Relaxed surfaces of TlTmS2 (R-3m)

Miller indices refer to the conventional cell with roughly a = 4.0 Å, c = 22.5 Å. A slab's termination, or an adsorbate's site, needn't be the most stable one. Unless it was free, the lattice is the bulk crystal's, which may come from another functional.

A (0001) slab (8 S, 4 Tl and 4 Tm atoms), relaxed in r2SCAN+rVV10:
16
Lattice="3.9232 0 0 0 6.7953 0 0 0 30.2304" pbc="T T F"
Tl 0 0.097 8.03
S 0 2.24 9.937
S 1.962 5.697 9.883
Tm 1.962 1.149 11.402
Tm 0 4.51 11.354
S 1.962 3.428 12.838
S 0 6.763 12.858
Tl 1.962 5.662 15.066
Tl 0 2.266 15.165
S 1.962 1.164 17.373
S 0 4.499 17.392
Tm 0 6.779 18.829
Tm 1.962 3.418 18.876
S 0 2.231 20.348
S 1.962 5.688 20.294
Tl 1.962 1.035 22.2

A (0001) slab (4 S, 2 Tl and 2 Tm atoms), relaxed in r2SCAN+rVV10 with the first 3 atoms held:
8
Lattice="3.9232 0 0 -1.9616 3.3976 0 0 0 27.9671" pbc="T T F"
Tl 0 0 12.852
S 0 2.265 15.115
Tm 1.962 1.133 16.585
S 0 0 8.016
Tm 0 2.265 9.28
S 1.962 1.133 10.932
S 0 0 18.156
Tl 0 2.265 20.211
